Relaxed structures: amorphous SiO2/HfO2 with an oxide layer of 75% Eu and 25% P

Each slab has the added oxide between SiO2 below and HfO2 above. Learned potentials melted, quenched and relaxed it. DFT then relaxed only its middle, for up to 12 steps.

A slab (Eu6Hf24O110P2Si24), relaxed in r2SCAN:
166
Lattice="10.5 0 0 0 10.5 0 0 0 30" pbc="T T F"
O 3.533 9.895 5.43
O 1.272 0.677 5.519
O 3.287 2.171 5.486
O 3.229 7.18 5.78
O 9.991 2.781 5.873
Si 2.821 0.724 6.033
O 2.45 4.68 5.997
O 9.232 0.253 6.222
O 5.011 3.895 6.174
Si 0.002 1.269 6.28
O 7.404 2.807 6.33
Si 3.462 3.5 6.393
Si 3.416 8.642 6.461
Si 2.376 6.126 6.691
Si 8.826 3.444 6.801
O 8.62 5.064 6.9
O 0.836 6.633 6.853
Si 6.089 3.212 7.177
O 1.993 8.897 7.257
O 7.237 9.408 7.348
O 4.726 8.61 7.394
Si 8.752 9.887 7.522
O 3.221 0.674 7.639
O 6.768 6.92 7.594
O 9.786 8.64 7.694
O 0.48 1.343 7.84
Si 0.744 7.982 7.783
O 5.498 1.942 8
O 3.233 3.182 7.992
Si 7.53 5.58 8.016
Si 6.188 8.374 8.012
O 6.457 4.384 8.229
O 3.021 6.167 8.206
O 9.069 2.975 8.343
Si 3.953 1.817 8.541
O 8.807 0.345 8.841
Si 9.789 1.639 8.9
O 1.142 7.63 9.323
O 8.25 5.77 9.467
Si 2.511 6.795 9.621
O 6.045 8.533 9.616
O 3.759 1.444 10.076
O 3.627 7.731 10.349
O 10.38 1.809 10.386
O 2.105 5.521 10.489
O 6.827 4.106 10.947
Si 8.185 4.992 10.889
Si 5.004 8.415 10.879
O 9.513 4.107 11.136
O 4.082 4.007 11.359
O 4.876 9.983 11.452
Si 4.26 1.034 11.579
Si 10.471 2.901 11.579
Si 2.602 4.576 11.685
O 1.483 3.405 11.839
O 5.625 1.94 11.857
Si 5.594 3.594 11.896
O 8.225 6.068 12.107
O 5.724 7.695 12.114
O 3.251 1.222 12.775
O 9.932 2.2 12.94
O 2.595 5.544 12.987
O 0.22 6.801 12.953
Eu 6.898 9.746 13.063
O 5.782 4.288 13.298
Si 9.132 6.838 13.277
O 8.457 8.29 13.313
Si 1.693 6.723 13.636
O 2.473 8.113 13.745
Eu 6.319 6.27 13.851
O 8.11 0.906 14.078
P 9.379 1.714 14.334
O 8.66 6.027 14.612
O 5.736 9.088 14.696
O 0.002 0.824 14.912
Eu 2.741 1.785 14.923
O 9.139 2.934 15.201
O 1.377 6.298 15.201
O 4.606 6.664 15.222
O 1.997 3.89 15.271
Hf 3.701 8.592 15.285
O 3.802 10.496 15.514
O 6.334 4.599 15.908
O 4.545 2.466 16.076
P 1.679 5.076 16.112
Eu 8.695 4.736 16.488
Si 5.717 3.312 16.715
Eu 5.862 10.398 16.676
O 2.086 8.783 16.788
Eu 0.256 10.188 16.878
O 0.494 4.923 17.05
O 2.887 5.525 17.015
Hf 5.17 6.178 17.022
O 7.863 9.154 17.034
O 1.654 1.406 17.069
O 6.87 2.201 17.131
O 7.121 6.609 17.198
O 4.67 8.428 17.168
Si 7.811 7.885 18.014
O 5.325 4.214 18.066
O 9.311 7.321 18.416
O 9.401 0.51 18.515
Hf 3.038 8.76 18.55
O 3.945 0.232 18.552
O 8.837 3.513 18.598
Hf 2.418 1.664 18.84
O 4.181 6.779 18.791
O 6.594 0.084 18.928
Hf 7.794 1.735 18.896
O 3.08 3.553 18.987
Hf 2.5 5.494 19.09
O 1.473 10.153 19.209
O 1.653 7.419 19.384
O 6.894 7.934 19.393
O 0.794 5.12 19.945
O 0.844 2.114 20.012
O 6.232 2.211 20.129
Hf 4.936 3.732 20.145
Hf 10.346 0.24 20.243
Hf 5.125 0.319 20.212
Hf 9.951 3.693 20.236
Hf 10.231 7.034 20.151
Hf 5.47 7.001 20.349
O 6.202 5.235 20.369
O 4.192 8.921 20.532
O 3.77 1.801 20.7
O 8.921 1.828 20.735
O 9.535 8.904 20.708
O 3.66 5.392 20.764
O 9.037 5.47 20.789
O 5.015 7.151 22.35
O 10.264 0.143 22.367
O 5.013 0.152 22.353
O 5.014 3.65 22.354
O 10.266 3.644 22.37
O 10.266 7.146 22.371
O 2.486 0.146 22.549
O 2.486 7.149 22.547
O 7.738 0.156 22.56
O 2.488 3.65 22.552
O 7.74 3.652 22.559
O 7.742 7.154 22.559
Hf 3.606 1.899 22.835
Hf 3.604 5.401 22.834
Hf 3.604 8.899 22.832
Hf 8.857 1.902 22.854
Hf 8.857 5.402 22.855
Hf 8.856 8.905 22.853
Hf 1.024 0.145 23.947
Hf 6.265 0.154 23.942
Hf 1.026 3.646 23.949
Hf 6.266 3.653 23.942
Hf 1.024 7.147 23.949
Hf 6.266 7.154 23.939
O 4.975 1.906 24.31
O 10.234 1.896 24.323
O 4.974 5.406 24.308
O 10.229 5.395 24.327
O 4.974 8.904 24.306
O 10.229 8.903 24.326
O 2.176 1.896 24.366
O 7.417 1.906 24.377
O 2.172 5.401 24.367
O 7.414 5.404 24.371
O 2.173 8.894 24.367
O 7.414 8.905 24.372

A slab (Eu6Hf24O110P2Si24), relaxed in r2SCAN:
166
Lattice="10.5 0 0 0 10.5 0 0 0 30" pbc="T T F"
O 6.418 1.572 5.475
O 6.151 4.342 5.501
O 4.098 6.416 5.476
O 1.29 6.825 5.521
O 8.534 3.008 5.648
O 9.166 7.465 5.621
O 7.341 9.453 5.782
O 0.769 2.7 6.047
Si 6.956 3.012 6.045
O 4.811 10.078 6.04
O 10.021 4.987 6.11
Si 5.498 5.743 6.109
O 6.619 6.899 6.053
Si 6.309 0.128 6.235
Si 2.75 7.057 6.215
Si 10.364 6.546 6.251
Si 7.791 7.989 6.335
O 2.774 8.665 6.446
O 2.642 0.963 6.505
Si 9.867 3.431 6.456
Si 3.431 10.082 6.869
Si 2.055 2.389 7.003
O 3.116 3.634 7.024
O 5.06 5.32 7.615
O 2.64 6.227 7.609
O 6.863 2.955 7.678
O 6.517 0.387 7.82
O 10.346 6.828 7.862
O 8.091 8.083 7.943
O 9.66 3.035 8.031
Si 3.524 4.917 7.968
O 3.594 10.123 8.476
O 1.585 2.335 8.562
Si 6.589 1.735 8.705
Si 9.029 7.041 8.782
O 8.13 5.674 8.956
Si 0.301 3.075 9.272
O 5.147 2.108 9.407
O 3.487 4.286 9.434
O 4.527 8.093 9.701
O 0.941 4.604 9.841
Si 3.812 9.531 9.952
O 7.212 1.307 10.223
O 8.795 7.38 10.388
Si 7.713 6.018 10.513
O 10.189 2.412 10.588
Si 2.514 4.784 10.59
O 6.111 6.226 10.65
Si 5.566 1.408 10.833
O 2.435 9.307 10.791
O 4.802 10.472 10.828
Si 4.715 7.001 10.871
O 3.333 6.158 10.995
O 8.292 5.099 11.661
O 0.782 7.338 11.677
Si 1.392 8.774 11.928
O 2.173 4.064 11.964
Eu 10.425 5.354 12.037
Eu 9.321 1.06 12.086
O 5.515 2.177 12.199
O 4.873 7.833 12.247
O 0.329 9.975 12.288
O 2.18 8.691 13.431
O 7.63 0.123 13.459
Si 5.117 8.583 13.63
O 0.016 4.127 13.785
O 4.787 10.069 13.865
O 10.309 1.563 14.137
Eu 2.748 4.039 14.107
O 6.694 8.13 14.078
O 4.869 4.779 14.176
Eu 5.505 1.574 14.31
O 2.09 6.11 14.365
Si 7.806 9.396 14.482
Si 2.582 7.58 14.604
O 4.268 7.623 14.713
O 9.307 8.95 14.766
Eu 0.69 10.058 14.79
Si 10.419 3.014 14.928
Hf 5.941 6.073 14.979
O 3.449 1.979 15.101
O 7.597 5.104 15.2
O 6.685 2.609 15.759
O 1.292 3.197 15.783
O 1.894 8.288 15.893
O 9.235 3.167 15.989
O 7.156 9.861 15.973
Si 7.726 3.725 16.122
O 5.205 5.846 16.812
O 7.34 7.511 16.787
O 1.054 0.527 16.892
Hf 2.616 2.06 16.925
O 3.677 3.897 17.248
P 7.088 8.966 17.249
O 7.558 4.347 17.615
P 4.293 5.152 17.802
O 5.713 9.116 17.846
O 4.042 1.135 17.949
Eu 1.446 7.679 17.991
Hf 8.15 6.107 18.144
O 3.151 6.127 18.224
O 8.223 9.345 18.21
O 10.101 6.325 18.375
Hf 0.16 0.733 18.724
O 1.53 2.253 18.774
O 9.026 1.758 18.911
O 2.915 9.122 18.95
Hf 4.666 10.324 19.148
O 5.035 5 19.159
O 0.107 9.174 19.322
O 7.25 7.239 19.657
O 1.518 4.583 19.805
O 6.404 0.487 19.933
O 8.401 5.109 19.902
Hf 8.635 8.812 20.206
Hf 10.34 5.497 20.321
Hf 7.735 1.79 20.41
Hf 3.174 5.622 20.369
O 1.697 7.121 20.403
O 1.163 0.644 20.581
Hf 1.67 2.705 20.723
Hf 2.011 9.297 20.682
O 6.669 3.489 20.839
Hf 6.561 5.394 20.773
O 8.97 0.121 20.988
O 3.513 3.665 21.011
O 4.608 6.828 21.036
O 9.549 7.259 21.043
O 3.778 10.43 20.966
O 10.209 3.547 21.079
O 2.771 1.891 22.584
O 8.021 1.891 22.587
O 2.771 5.393 22.584
O 8.021 5.392 22.587
O 2.772 8.891 22.584
O 8.021 8.889 22.586
O 0.048 1.888 22.787
O 5.3 1.89 22.782
O 0.049 5.388 22.785
O 5.3 5.389 22.781
O 0.049 8.888 22.784
O 5.299 8.89 22.781
Hf 4.188 0.141 23.069
Hf 9.438 0.136 23.071
Hf 4.188 3.641 23.067
Hf 9.437 3.637 23.073
Hf 4.187 7.14 23.067
Hf 9.437 7.137 23.072
Hf 1.524 1.887 24.172
Hf 6.773 1.889 24.172
Hf 1.524 5.387 24.172
Hf 6.774 5.389 24.172
Hf 1.526 8.886 24.171
Hf 6.773 8.889 24.171
O 2.821 0.139 24.541
O 8.07 0.138 24.544
O 2.82 3.64 24.54
O 8.069 3.641 24.545
O 2.821 7.14 24.543
O 8.07 7.14 24.546
O 0.379 0.136 24.597
O 5.628 0.14 24.594
O 0.379 3.638 24.599
O 5.628 3.641 24.595
O 0.381 7.138 24.596
O 5.629 7.14 24.593

A slab (Eu6Hf24O110P2Si24), relaxed in r2SCAN:
166
Lattice="10.5 0 0 0 10.5 0 0 0 30" pbc="T T F"
O 2.559 4.74 5.449
O 5.259 4.156 5.518
O 4.433 6.752 5.462
O 10.474 4.151 5.786
Si 4.066 5.213 5.896
O 2.59 8.597 5.895
O 5.955 1.586 6.003
O 5.133 9.379 5.958
O 7.864 3.404 6.196
O 10.284 9.016 6.173
Si 4.122 8.143 6.301
Si 6.244 3.152 6.383
Si 1.242 4.993 6.4
O 0.971 6.608 6.432
O 7.634 10.082 6.46
Si 6.064 0.06 6.617
Si 1.165 8.214 6.603
Si 9.262 3.897 6.861
Si 8.955 9.348 7.099
O 3.843 5.244 7.495
O 9.126 5.378 7.502
O 8.441 7.936 7.673
O 5.896 3.523 7.929
O 4.256 7.725 7.9
O 1.379 4.453 7.952
O 5.434 0.229 8.117
O 9.848 2.943 8.075
O 1.408 8.662 8.136
O 6.817 6.023 8.276
O 9.446 10.3 8.313
Si 8.358 6.497 8.352
Si 3.867 6.323 8.689
Si 0.545 3.571 9.049
Si 6.134 4.733 8.99
O 2.487 6.656 9.483
Si 1.884 8.168 9.595
Si 5.837 0.561 9.7
O 4.843 5.484 9.677
Si 8.951 0.136 9.8
O 7.458 0.73 9.769
O 1.842 2.983 9.84
O 8.783 6.442 9.919
O 3.066 9.133 10.085
O 10.117 4.107 10.236
O 7.191 4.335 10.15
O 10.155 1.08 10.357
O 5.18 1.846 10.438
O 0.726 8.262 10.719
O 5.425 9.831 10.73
O 8.875 9.362 10.867
Si 7.911 5.539 11.036
Si 2.264 3.234 11.398
Si 3.99 9.249 11.393
O 3.789 3.62 11.634
Si 0.299 1.231 11.848
Si 10.171 4.028 11.849
O 6.918 6.491 11.766
Si 10.192 8.905 11.768
Si 5.068 2.611 11.919
O 1.79 1.79 12.013
O 1.248 4.29 12.162
O 8.895 4.902 12.207
O 4.502 7.997 12.236
O 9.843 2.468 12.443
O 3.146 10.184 12.412
O 6.433 3.168 12.491
Eu 6.752 8.48 12.502
O 0.177 10.285 12.524
O 9.755 7.926 12.957
O 4.498 1.726 13.157
O 7.267 0.019 13.455
Si 3.699 0.465 13.735
Eu 7.868 2.143 13.81
O 1.766 7.584 13.994
O 10.302 5.812 14.272
Si 0.21 7.428 14.264
O 4.734 9.917 14.407
Eu 3.911 7.771 14.55
O 6.337 7.938 14.595
O 2.692 0.841 14.957
O 9.397 3.543 15.072
Hf 6.733 9.955 15.396
P 9.879 4.95 15.514
O 10.224 8.196 15.596
O 8.231 0.886 15.652
O 4.381 5.971 15.751
O 8.795 5.734 16.202
O 0.665 4.744 16.307
O 5.589 0.64 16.459
Eu 6.569 6.235 16.468
Hf 3.701 0.526 16.71
Eu 2.869 4.694 16.683
Eu 9.882 1.727 16.834
O 7.469 8.649 16.788
O 3.723 8.918 16.834
O 3.607 2.64 17.188
O 6.742 4.074 17.155
Hf 9.315 8.569 17.325
O 9.847 10.332 18.015
O 0.899 2.818 18.238
O 2.785 6.145 18.317
O 5.632 6.765 18.498
Hf 3.966 7.93 18.548
O 2.806 0.619 18.587
O 8.734 2.124 18.594
O 9.295 7.14 18.6
Hf 6.995 3.131 18.79
O 5.643 1.544 18.885
Hf 3.864 2.488 19.189
P 0.882 3.39 19.63
O 5.134 4.012 19.601
O 2.269 8.265 19.628
O 0.201 4.769 19.727
O 7.659 4.724 19.842
O 4.6 9.382 19.795
O 2.368 3.841 19.932
O 7.694 9.847 19.861
Hf 9.184 0.606 20.018
Hf 9.108 6.124 20.235
Hf 2.06 6.195 20.207
Hf 6.003 0.219 20.349
Hf 5.855 5.797 20.264
Hf 2.381 10.169 20.339
O 0.481 10.299 20.411
O 0.34 2.393 20.645
O 4.001 6.676 20.716
O 3.873 1.346 20.833
O 7.453 1.749 20.801
O 7.399 7.026 20.826
O 0.378 7.008 20.857
O 2.201 0.497 22.405
O 5.699 0.498 22.405
O 9.203 0.497 22.406
O 2.199 5.748 22.404
O 5.701 5.749 22.404
O 9.202 5.748 22.402
O 2.201 3.023 22.597
O 5.701 3.023 22.599
O 9.198 3.024 22.597
O 2.2 8.275 22.596
O 5.701 8.275 22.599
O 9.2 8.274 22.597
Hf 0.449 1.908 22.887
Hf 3.95 1.908 22.888
Hf 7.449 1.909 22.888
Hf 0.449 7.159 22.886
Hf 3.95 7.159 22.886
Hf 7.45 7.159 22.886
Hf 2.201 4.494 23.986
Hf 5.701 4.495 23.987
Hf 9.2 4.495 23.987
Hf 2.2 9.744 23.988
Hf 5.701 9.745 23.989
Hf 9.201 9.744 23.989
O 0.451 0.539 24.362
O 3.95 0.538 24.363
O 7.45 0.537 24.362
O 0.45 3.347 24.41
O 3.95 3.348 24.413
O 7.45 3.347 24.415
O 0.449 5.789 24.36
O 3.949 5.789 24.36
O 7.452 5.788 24.36
O 0.451 8.596 24.412
O 3.949 8.597 24.412
O 7.451 8.596 24.414

A slab (Eu6Hf24O110P2Si24), relaxed in r2SCAN:
166
Lattice="10.5 0 0 0 10.5 0 0 0 29" pbc="T T F"
O 8.712 0.802 5.053
O 3.571 0.845 5.22
O 0.924 1.578 5.168
O 3.072 6.178 5.209
O 9.361 3.34 5.295
O 2.744 3.464 5.309
O 8.337 8.736 5.495
O 6.132 10.405 5.451
Si 9.87 1.815 5.633
O 0.664 5.128 5.616
Si 2.43 1.911 5.737
O 8.807 6.131 5.705
O 4.128 8.732 5.679
Si 7.721 10.218 5.797
Si 2.249 4.91 5.857
Si 9.651 4.77 6.039
Si 4.583 10.281 5.978
Si 3.612 7.319 6.265
Si 8.448 7.494 6.535
O 4.711 6.505 7.143
O 9.931 1.533 7.236
O 7.008 7.413 7.229
O 2.352 7.602 7.275
O 2.51 1.845 7.364
O 7.852 10.403 7.409
O 2.392 4.998 7.482
O 4.439 0.126 7.581
O 9.295 4.494 7.611
O 9.434 7.773 7.813
O 7.606 2.42 7.905
O 6.715 4.896 7.993
Si 6.062 6.389 8.004
Si 8.604 1.15 8.09
Si 2.115 6.365 8.314
Si 3.667 1.329 8.383
Si 7.96 3.932 8.364
O 4.771 2.489 8.759
O 0.677 6.443 9.033
Si 10.206 7.723 9.173
O 2.341 0.681 9.414
O 0.607 9.06 9.35
O 9.715 0.763 9.455
O 5.756 6.794 9.536
O 3.084 6.422 9.637
Si 0.773 0.128 9.788
O 8.35 4.148 9.887
O 9.047 7.454 10.245
Si 5.379 2.685 10.315
O 6.811 2.106 10.653
O 5.427 4.32 10.651
Si 5.599 5.916 10.87
Si 2.789 6.568 11.222
O 4.334 1.933 11.332
O 0.97 10.438 11.486
O 7.06 6.159 11.617
Si 8.16 7.454 11.562
O 1.755 5.444 11.712
O 2.13 7.966 11.682
O 7.256 8.801 11.658
Eu 7.881 3.672 11.837
O 4.359 6.438 11.837
O 3.651 9.964 11.873
Si 2.152 9.498 12.185
Si 4.453 0.762 12.447
O 9.895 4.253 12.634
O 9.176 7.336 12.78
O 5.905 0.215 12.897
Si 0.885 4.733 12.898
Si 7.174 9.709 13.025
O 8.486 0.111 13.266
O 5.813 3.495 13.461
O 1.85 3.683 13.588
O 3.638 1.217 13.781
O 1.829 9.608 13.785
O 0.797 6.051 14.106
Eu 10.35 0.102 14.213
O 7.011 8.571 14.22
O 7.172 5.629 14.338
Si 6.467 4.238 14.705
O 3.18 6.452 14.734
Eu 5.345 7.154 14.693
Eu 8.903 6.998 14.804
Eu 3.51 3.254 14.893
P 1.824 6.145 15.272
O 7.633 3.242 15.4
Hf 3.304 0.102 15.501
O 9.671 4.75 15.617
O 9.741 8.948 15.577
O 4.473 9.013 15.579
O 9.809 2.148 15.743
O 5.317 4.576 15.82
O 2.077 1.814 15.941
O 4.788 1.529 15.984
P 9.017 3.432 15.997
O 1.845 4.841 16.11
O 1.159 7.054 16.353
O 1.461 10.093 16.621
O 6.337 6.823 16.788
Hf 0.706 1.48 17.29
Hf 0.125 8.768 17.337
O 8.972 3.661 17.532
Hf 0.303 5.205 17.574
O 3.857 0.006 17.721
O 3.84 3.531 17.727
O 9.531 6.918 17.657
Eu 5.409 8.758 17.676
O 9.713 0.034 17.827
Hf 5.366 5.252 17.826
O 4.024 6.815 17.75
Hf 5.12 1.763 17.878
O 0.931 3.376 18.032
O 6.624 0.474 18.24
O 6.38 3.304 18.27
O 1.681 8.595 18.863
O 1.607 5.5 19.027
O 7.156 8.601 19.022
O 1.617 1.376 19.098
Hf 2.634 3.472 19.233
O 6.912 5.532 19.16
Hf 8.259 10.402 19.228
Hf 8.019 3.651 19.331
Hf 2.902 6.984 19.312
Hf 8.288 7.02 19.266
Hf 2.764 10.283 19.323
O 4.071 1.748 19.738
O 8.918 1.813 19.739
O 4.085 5.163 19.749
O 9.413 5.162 19.701
O 4.135 8.708 19.776
O 9.508 8.715 19.764
O 2.926 3.464 21.377
O 8.181 3.482 21.377
O 2.932 6.953 21.383
O 8.184 6.982 21.375
O 2.925 10.477 21.386
O 8.178 10.471 21.385
O 0.203 3.475 21.579
O 5.455 3.473 21.565
O 0.211 6.976 21.576
O 5.457 6.97 21.566
O 0.204 10.473 21.591
O 5.45 10.474 21.581
Hf 4.334 1.725 21.867
Hf 9.591 1.726 21.869
Hf 4.335 5.22 21.861
Hf 9.591 5.228 21.862
Hf 4.342 8.719 21.864
Hf 9.591 8.723 21.874
Hf 1.675 3.471 22.966
Hf 6.919 3.478 22.957
Hf 1.674 6.967 22.968
Hf 6.925 6.973 22.957
Hf 1.676 10.471 22.975
Hf 6.922 10.475 22.965
O 2.965 1.724 23.343
O 8.211 1.732 23.331
O 2.964 5.211 23.337
O 8.211 5.232 23.328
O 2.966 8.715 23.331
O 8.214 8.724 23.341
O 0.524 1.726 23.399
O 5.772 1.73 23.39
O 0.521 5.226 23.395
O 5.77 5.224 23.387
O 0.526 8.718 23.405
O 5.775 8.721 23.389

A slab (Eu6Hf24O110P2Si24), relaxed in r2SCAN:
166
Lattice="10.5 0 0 0 10.5 0 0 0 30" pbc="T T F"
O 4.519 5.859 5.463
O 6.736 7.377 5.601
O 4.384 8.617 5.564
O 4.951 3.143 5.797
O 8.844 5.83 5.94
O 5.227 0.574 5.999
Si 5.155 7.275 5.985
O 8.979 3.137 6.139
O 2.621 10.382 6.251
O 0.638 4.596 6.396
Si 4.517 4.554 6.453
Si 8.043 7.101 6.536
Si 4.161 9.939 6.471
O 8.569 0.456 6.645
O 9.036 8.365 6.598
O 1.422 2.11 6.706
Si 9.541 4.578 6.655
Si 5.426 1.963 6.814
O 3.075 4.313 7.147
Si 8.461 1.982 7.161
Si 1.598 0.597 7.287
Si 1.624 3.633 7.261
O 6.899 2.22 7.38
Si 9.264 9.726 7.435
O 0.322 10.137 7.479
O 5.689 4.797 7.56
O 5.017 7.252 7.612
O 7.51 6.721 8.034
O 4.37 9.854 8.11
O 4.508 1.939 8.168
O 9.303 4.631 8.289
Si 6.006 6.187 8.333
O 9.339 2.092 8.542
O 2.257 0.732 8.765
O 1.1 3.578 8.814
O 8.564 9.489 8.902
Si 3.866 0.668 8.951
Si 10.008 3.449 9.174
O 5.843 6.101 9.93
O 4.391 0.358 10.439
Si 8.398 9.79 10.505
O 9.747 3.292 10.742
O 8.96 0.714 11.041
O 6.801 9.804 11.003
O 9.314 8.569 11.078
O 4.836 8.153 11.277
Si 5.621 6.718 11.398
Si 5.19 9.766 11.4
O 0.985 1.445 11.58
Si 9.971 1.875 11.566
O 4.081 3.03 11.841
O 4.584 5.784 12.212
O 0.331 6.418 12.162
O 7.005 6.853 12.248
Si 10.29 7.991 12.244
O 1.135 8.829 12.441
Eu 2.82 1.494 12.71
Si 3.949 4.363 12.689
O 2.319 4.638 12.724
O 4.308 10.11 12.744
O 9.477 2.357 13.085
Si 1.114 5.545 13.289
O 9.197 7.919 13.477
Si 7.608 7.595 13.583
Eu 2.91 8.471 13.619
O 10.474 4.537 13.945
O 6.59 8.843 13.904
O 4.573 4.078 14.174
O 1.171 2.345 14.344
P 10.317 2.979 14.254
O 1.812 6.505 14.433
O 3.725 1.651 14.909
O 1.491 9.747 14.911
O 7.489 6.819 15.008
O 9.508 10.403 15.225
Si 4.668 2.918 15.327
O 9.421 2.896 15.468
O 4.045 9.107 15.639
O 6.128 2.358 15.724
Hf 5.901 8.437 15.721
O 4.873 6.53 15.848
P 0.214 9.698 15.78
Eu 8.003 1.317 16.258
O 10.414 8.275 16.318
Eu 9.082 6.223 16.542
Eu 2.993 0.387 16.582
O 3.838 3.688 16.574
Eu 2.462 5.942 16.604
O 0.455 4.955 16.842
O 6.835 9.834 16.812
O 6.99 4.789 16.998
Si 5.842 5.927 17.003
O 0.736 10.419 17.08
O 6.705 7.282 17.45
O 4.807 5.62 18.237
O 8.824 2.381 18.31
O 1.707 7.327 18.31
O 4.085 1.254 18.41
O 1.808 2.346 18.41
O 9.094 7.642 18.462
O 9.027 10.13 18.536
Hf 3.699 3.437 18.569
Hf 0.362 3.915 18.629
O 9.067 5.014 18.569
Hf 7.337 9.002 18.635
O 2.208 4.807 18.655
Hf 0.328 8.957 18.664
O 5.642 3.051 18.803
Hf 7.429 3.84 18.845
O 2.446 9.738 18.822
O 5.141 8.687 18.882
Si 3.803 9.245 19.589
O 6.976 0.182 19.766
Hf 2.1 1.124 20.017
Hf 9.061 1.157 19.976
Hf 5.362 6.546 20.037
O 0.37 0.054 20.055
Hf 5.454 1.423 20.056
O 7.074 5.407 20.071
Hf 2.014 6.323 20.073
Hf 9.019 6.446 20.079
O 0.283 5.28 20.214
O 0.116 2.567 20.404
O 7.276 7.883 20.433
O 3.615 2.604 20.533
O 7.371 2.585 20.538
O 3.823 5.424 20.479
O 0.215 7.849 20.472
O 3.522 7.909 20.496
O 3.942 0.002 20.605
O 1.972 6.708 22.135
O 5.466 6.704 22.14
O 8.964 6.705 22.136
O 1.976 1.452 22.16
O 5.468 1.45 22.162
O 8.963 1.45 22.162
O 1.972 3.979 22.345
O 1.975 9.236 22.334
O 5.477 9.233 22.337
O 8.972 9.234 22.334
O 5.468 3.977 22.356
O 8.969 3.976 22.351
Hf 0.221 2.864 22.643
Hf 3.72 2.861 22.648
Hf 7.217 2.863 22.649
Hf 0.223 8.119 22.614
Hf 3.724 8.116 22.615
Hf 7.223 8.115 22.618
Hf 1.976 0.195 23.738
Hf 5.475 0.195 23.741
Hf 8.973 0.194 23.739
Hf 1.972 5.457 23.724
Hf 5.468 5.457 23.731
Hf 8.97 5.457 23.726
O 0.222 1.49 24.113
O 3.722 1.489 24.122
O 7.217 1.491 24.123
O 0.219 6.749 24.085
O 3.717 6.748 24.093
O 7.217 6.749 24.094
O 0.222 4.309 24.16
O 3.717 4.306 24.168
O 7.22 4.309 24.166
O 0.224 9.546 24.152
O 3.726 9.545 24.152
O 7.227 9.546 24.157
